Relaxed structures: Pm-3m Ti3AlN(100) on I-42d CuInTe2(001)

5 cells of Ti3AlN(100) on 2 of CuInTe2(001), with [02-1] along [110]; the film is strained by −4.5% and −4.5% in the plane and +4.7% along its normal. The learned potential PET-MAD placed the film on the substrate, for up to three pairs of terminations. DFT then relaxed up to 6 Å on each side of the interface, with the rest of the substrate held and the rest of the film rigid, and the same atoms of each slab alone.

The interface (15 Al, 16 Cu, 16 In, 15 N, 32 Te and 45 Ti atoms), relaxed in r2SCAN+rVV10:
139
Lattice="6.2088 6.2088 0 -6.2088 6.2088 0 0 0 50.4" pbc="T T F"
Te 1.667 4.446 6.587
Te 1.667 10.655 6.587
Cu 0.487 3.672 8.616
Cu 0.487 9.881 8.616
In -3.581 5.711 8.706
In 2.628 5.711 8.706
Te 1.563 1.746 10.022
Te 1.563 7.954 10.022
Te -1.471 4.439 10.074
Te -1.471 10.648 10.074
In 0.004 0.044 11.643
Cu -3.09 3.091 11.594
In 0.004 6.253 11.643
Cu -3.09 9.3 11.594
Te -4.444 4.657 13.17
Te 1.765 4.657 13.17
Te -1.765 7.761 13.17
Te 4.444 7.761 13.17
In 0 3.104 14.72
Cu -3.104 6.209 14.72
Cu 3.104 6.209 14.72
In 0 9.313 14.72
Te -1.552 4.869 16.271
Te 4.657 4.869 16.271
Te -4.657 7.548 16.271
Te 1.552 7.548 16.271
Cu 0 0 17.822
In -3.104 3.104 17.822
In 3.104 3.104 17.822
Cu 0 6.209 17.822
Te -1.34 1.552 19.373
Te 1.34 4.657 19.373
Te -1.34 7.761 19.373
Te 1.34 10.865 19.373
Cu 0 3.104 20.924
In -3.104 6.209 20.924
In 3.104 6.209 20.924
Cu 0 9.313 20.924
Te 1.552 1.765 22.474
Te -1.552 4.444 22.474
Te 1.552 7.973 22.474
Te -1.552 10.653 22.474
In 0 0 24.025
Cu -3.104 3.104 24.025
Cu 3.104 3.104 24.025
In 0 6.209 24.025
Te -4.444 4.657 25.576
Te 1.765 4.657 25.576
Te -1.765 7.761 25.576
Te 4.444 7.761 25.576
Cu 3.158 6.182 27.009
Cu -3.609 6.592 27.003
In 0.107 9.175 27.183
In 0.038 3.039 27.276
Te 4.913 5.035 28.452
Te 1.395 7.117 28.528
Te -3.994 8.352 28.838
Cu -5.385 6.298 28.856
Te -1.544 3.517 29.707
In 2.779 7.663 30.911
Cu 0.5 2.51 31.011
In 3.906 4.448 31.031
Te -1.147 7.095 31.049
Te -4.686 5.315 31.186
Ti -0.38 4.705 32.156
Ti -1.397 2.333 33.143
Ti -2.713 6.078 33.122
Ti 0.927 0.979 33.224
Ti 1.873 3.488 33.232
N -2.032 4.201 33.195
N 1.213 5.349 33.215
Ti 3.208 6.036 33.193
Ti 0.582 7.214 33.196
Ti -1.682 8.777 33.185
Ti 2.233 9.646 33.161
Ti -0.239 11.056 33.241
N 5.15 6.63 33.344
N -3.448 7.929 33.369
N 0.307 9.157 33.372
Ti -2.21 4.182 35.344
Al 3.925 4.207 35.41
Al -4.688 5.419 35.393
Ti 1.395 5.426 35.363
Al -1.042 6.709 35.445
Ti 5.265 6.669 35.447
Al 2.723 7.897 35.382
Al 0.235 2.9 35.46
Ti -3.509 7.914 35.462
Ti 0.209 9.173 35.45
Ti -1.639 2.318 37.523
Ti 2.089 3.569 37.529
Ti -0.398 4.809 37.469
Ti -2.881 6.038 37.519
Ti 3.334 6.053 37.504
Ti 0.855 7.291 37.51
Ti -1.643 8.557 37.546
Ti 2.096 9.754 37.515
Ti -0.378 11.021 37.537
Ti 0.854 1.077 37.557
N -2.255 4.179 37.553
N 1.468 5.427 37.561
N 5.196 6.668 37.596
N -3.492 7.908 37.605
N 0.229 9.152 37.597
Al 0.23 2.943 39.681
Ti -2.255 4.186 39.712
Al 3.956 4.185 39.681
Al -4.737 5.427 39.681
Ti 1.47 5.428 39.712
Al -1.011 6.668 39.681
Ti 5.196 6.67 39.712
Ti -3.497 7.912 39.712
Al 2.714 7.91 39.681
Ti 0.229 9.153 39.712
Ti 0.85 1.077 41.847
Ti -1.633 2.319 41.849
Ti 2.092 3.56 41.849
N -2.255 4.182 41.84
Ti -0.392 4.803 41.847
N 1.47 5.423 41.84
Ti -2.875 6.044 41.849
Ti 3.333 6.045 41.847
N 5.195 6.665 41.84
Ti 0.85 7.286 41.849
N -3.497 7.907 41.84
Ti -1.634 8.528 41.847
N 0.228 9.149 41.84
Ti 2.091 9.77 41.847
Ti -0.392 11.011 41.849
Al 0.231 2.941 43.929
Ti -2.252 4.181 43.939
Al 3.957 4.183 43.929
Al -4.736 5.424 43.929
Ti 1.473 5.422 43.939
Al -1.01 6.666 43.929
Ti 5.199 6.664 43.939
Ti -3.494 7.906 43.939
Al 2.715 7.908 43.929
Ti 0.232 9.148 43.939

The strained slab of Pm-3m Ti3AlN(100) alone (15 Al, 15 N and 45 Ti atoms), relaxed in r2SCAN+rVV10:
75
Lattice="6.2088 6.2088 0 -6.2088 6.2088 0 0 0 24" pbc="T T F"
N -2.178 4.229 6.559
N 1.547 5.471 6.559
N 5.272 6.713 6.559
N -3.42 7.954 6.559
N 0.305 9.196 6.559
Ti 0.926 1.125 6.898
Ti -1.558 2.366 6.899
Ti 2.168 3.608 6.898
Ti -0.316 4.85 6.898
Ti -2.799 6.091 6.897
Ti 3.41 6.092 6.898
Ti 0.926 7.333 6.898
Ti -1.558 8.575 6.897
Ti 2.168 9.817 6.898
Ti -0.316 11.059 6.897
Al 0.305 2.987 8.881
Ti -2.178 4.229 8.888
Al 4.03 4.229 8.881
Al -4.662 5.471 8.881
Ti 1.547 5.471 8.888
Al -0.936 6.713 8.881
Ti 5.272 6.712 8.888
Ti -3.419 7.954 8.888
Al 2.789 7.954 8.881
Ti 0.305 9.196 8.888
Ti 0.927 1.123 11.042
Ti -1.557 2.366 11.042
Ti 2.169 3.608 11.042
N -2.178 4.229 11.039
Ti -0.315 4.849 11.042
N 1.548 5.47 11.039
Ti -2.798 6.092 11.043
Ti 3.41 6.092 11.042
N 5.273 6.712 11.039
Ti 0.927 7.333 11.042
N -3.42 7.954 11.039
Ti -1.557 8.575 11.043
N 0.306 9.196 11.039
Ti 2.168 9.818 11.042
Ti -0.317 11.058 11.043
Al 0.307 2.985 13.166
Ti -2.178 4.229 13.198
Al 4.032 4.227 13.166
Al -4.66 5.469 13.166
Ti 1.547 5.47 13.198
Al -0.935 6.711 13.166
Ti 5.272 6.712 13.198
Ti -3.42 7.954 13.198
Al 2.791 7.952 13.166
Ti 0.305 9.195 13.198
Ti 0.926 1.12 15.332
Ti -1.557 2.361 15.334
Ti 2.169 3.603 15.334
N -2.179 4.224 15.326
Ti -0.315 4.845 15.332
N 1.547 5.466 15.326
Ti -2.798 6.086 15.334
Ti 3.41 6.087 15.332
N 5.272 6.707 15.326
Ti 0.927 7.328 15.334
N -3.42 7.949 15.326
Ti -1.557 8.57 15.332
N 0.305 9.191 15.326
Ti 2.168 9.812 15.332
Ti -0.315 11.053 15.334
Al 0.308 2.983 17.414
Ti -2.175 4.223 17.424
Al 4.034 4.225 17.414
Al -4.659 5.466 17.414
Ti 1.55 5.465 17.424
Al -0.934 6.708 17.414
Ti 5.275 6.706 17.424
Ti -3.417 7.948 17.424
Al 2.792 7.95 17.414
Ti 0.308 9.19 17.424

The interface (15 Al, 16 Cu, 16 In, 15 N, 32 Te and 45 Ti atoms), relaxed in r2SCAN+rVV10:
139
Lattice="6.2088 6.2088 0 -6.2088 6.2088 0 0 0 50.4" pbc="T T F"
Te 1.667 4.446 6.746
Te 1.667 10.655 6.746
Cu 0.487 3.672 8.775
Cu 0.487 9.881 8.775
In -3.581 5.711 8.865
In 2.628 5.711 8.865
Te 1.563 1.746 10.181
Te -1.471 4.439 10.233
Te 1.563 7.954 10.181
Te -1.471 10.648 10.233
In 0.004 0.044 11.802
Cu -3.09 3.091 11.753
In 0.004 6.253 11.802
Cu -3.09 9.3 11.753
Te -4.444 4.657 13.329
Te 1.765 4.657 13.329
Te -1.765 7.761 13.329
Te 4.444 7.761 13.329
In 0 3.104 14.879
Cu -3.104 6.209 14.879
Cu 3.104 6.209 14.879
In 0 9.313 14.879
Te -1.552 4.869 16.43
Te 4.657 4.869 16.43
Te -4.657 7.548 16.43
Te 1.552 7.548 16.43
Cu 0 0 17.981
In -3.104 3.104 17.981
In 3.104 3.104 17.981
Cu 0 6.209 17.981
Te -1.34 1.552 19.532
Te 1.34 4.657 19.532
Te -1.34 7.761 19.532
Te 1.34 10.865 19.532
Cu 0 3.104 21.083
In -3.104 6.209 21.083
In 3.104 6.209 21.083
Cu 0 9.313 21.083
Te 1.552 1.765 22.634
Te -1.552 4.444 22.634
Te 1.552 7.973 22.634
Te -1.552 10.653 22.634
In 0 0 24.184
Cu -3.104 3.104 24.184
Cu 3.104 3.104 24.184
In 0 6.209 24.184
Te -4.444 4.657 25.735
Te 1.765 4.657 25.735
Te -1.765 7.761 25.735
Te 4.444 7.761 25.735
In -0.004 9.277 27.247
In -0.002 3.037 27.325
Cu -3.055 6.225 27.305
Cu 3.14 6.222 27.27
Te 4.753 4.899 28.804
Te 1.51 7.504 28.773
Te -1.583 4.808 28.875
Te -4.542 7.585 28.915
In 2.345 3.901 30.281
In 2.301 9.823 30.346
Te -1.406 1.692 30.818
Te -1.288 8.009 30.813
Cu 0.245 11.806 30.768
Cu 0.16 5.542 30.873
Ti 0.608 1.236 32.748
Ti -0.555 9.908 32.741
Al -0.564 3.773 32.814
Ti 1.848 4.94 32.842
Al -4.337 4.987 32.804
Ti -1.774 6.204 32.795
Al 4.364 6.17 32.914
Al 0.718 7.409 32.858
Al -3.068 8.713 32.881
Ti 3.175 8.669 32.865
Ti -3.688 6.828 34.835
N 0.661 1.254 34.904
Ti -1.202 1.867 34.931
Ti 1.256 3.122 34.888
Ti -2.414 4.349 34.89
Ti 3.76 4.326 34.892
N -1.821 6.217 34.932
Ti 2.54 6.833 34.945
Ti -1.182 8.073 34.905
Ti 1.288 9.336 34.889
N -0.578 9.942 34.908
Ti 0.028 11.81 34.902
N 1.906 4.978 34.963
Ti 0.048 5.609 34.964
N 3.143 8.704 34.969
Ti 0.674 1.248 37.054
Al -0.576 3.735 37.071
Al -4.306 4.982 37.05
Ti 1.915 4.959 37.08
Ti -1.836 6.224 37.064
Al 4.396 6.215 37.07
Al 0.663 7.463 37.074
Al -3.06 8.696 37.053
Ti 3.153 8.714 37.078
Ti -0.578 9.944 37.058
N 0.666 1.252 39.207
Ti -1.198 1.873 39.222
Ti 1.286 3.115 39.221
Ti -2.439 4.357 39.221
Ti 3.769 4.356 39.222
N 1.907 4.978 39.207
Ti 0.044 5.598 39.222
N -1.818 6.219 39.207
Ti -3.681 6.84 39.222
Ti 2.528 6.84 39.221
Ti -1.197 8.082 39.221
N 3.149 8.703 39.207
Ti 1.286 9.323 39.222
N -0.576 9.945 39.207
Ti 0.045 11.807 39.221
Ti 0.67 1.254 41.371
Al -0.572 3.738 41.378
Al -4.298 4.98 41.378
Ti 1.911 4.979 41.371
Ti -1.814 6.221 41.371
Al 4.395 6.222 41.378
Al 0.669 7.464 41.378
Al -3.056 8.705 41.378
Ti 3.153 8.704 41.371
Ti -0.572 9.946 41.371
Ti -1.194 1.877 43.343
Ti 1.287 3.115 43.339
Ti -2.438 4.357 43.339
Ti 3.773 4.36 43.343
Ti 0.048 5.602 43.343
Ti -3.677 6.844 43.343
Ti 2.529 6.841 43.339
Ti -1.196 8.082 43.339
Ti 1.29 9.327 43.343
Ti 0.046 11.808 43.339
N 0.668 1.252 43.701
N 1.91 4.977 43.701
N -1.815 6.219 43.701
N 3.152 8.703 43.701
N -0.573 9.944 43.701

The strained slab of Pm-3m Ti3AlN(100) alone (15 Al, 15 N and 45 Ti atoms), relaxed in r2SCAN+rVV10:
75
Lattice="6.2088 6.2088 0 -6.2088 6.2088 0 0 0 24" pbc="T T F"
Al -0.579 3.75 6.549
Al -4.304 4.992 6.548
Al 4.388 6.234 6.548
Al 0.663 7.475 6.548
Al -3.062 8.717 6.548
Ti 0.663 1.267 6.562
Ti 1.905 4.992 6.562
Ti -1.821 6.234 6.562
Ti 3.147 8.717 6.562
Ti -0.579 9.959 6.562
Ti -1.199 1.888 8.648
Ti 1.284 3.129 8.647
Ti -2.442 4.371 8.647
Ti 3.768 4.371 8.647
Ti 0.042 5.613 8.648
Ti -3.683 6.855 8.647
Ti 2.526 6.854 8.647
Ti -1.2 8.096 8.647
Ti 1.284 9.337 8.648
Ti 0.043 11.821 8.647
N 0.663 1.266 8.659
N 1.905 4.992 8.659
N -1.82 6.233 8.659
N 3.147 8.717 8.659
N -0.579 9.959 8.659
Ti 0.663 1.266 10.795
Al -0.579 3.749 10.789
Al -4.304 4.991 10.789
Ti 1.905 4.991 10.794
Ti -1.821 6.233 10.794
Al 4.389 6.233 10.789
Al 0.663 7.475 10.789
Al -3.062 8.716 10.789
Ti 3.146 8.717 10.794
Ti -0.579 9.958 10.794
N 0.664 1.266 12.935
Ti -1.2 1.886 12.95
Ti 1.285 3.129 12.949
Ti -2.441 4.371 12.949
Ti 3.768 4.37 12.95
N 1.906 4.991 12.935
Ti 0.042 5.612 12.95
N -1.82 6.233 12.935
Ti -3.683 6.853 12.95
Ti 2.526 6.854 12.949
Ti -1.199 8.096 12.949
N 3.148 8.717 12.935
Ti 1.284 9.337 12.95
N -0.578 9.958 12.935
Ti 0.043 11.821 12.949
Ti 0.668 1.267 15.099
Al -0.574 3.752 15.106
Al -4.3 4.994 15.106
Ti 1.91 4.992 15.099
Ti -1.816 6.234 15.099
Al 4.393 6.235 15.106
Al 0.668 7.477 15.106
Al -3.058 8.719 15.106
Ti 3.151 8.718 15.099
Ti -0.574 9.96 15.099
Ti -1.196 1.89 17.071
Ti 1.286 3.129 17.067
Ti -2.44 4.371 17.067
Ti 3.771 4.374 17.071
Ti 0.046 5.616 17.071
Ti -3.679 6.857 17.071
Ti 2.527 6.854 17.067
Ti -1.198 8.096 17.067
Ti 1.288 9.341 17.071
Ti 0.044 11.822 17.067
N 0.666 1.266 17.429
N 1.908 4.991 17.429
N -1.817 6.233 17.429
N 3.15 8.716 17.429
N -0.575 9.958 17.429
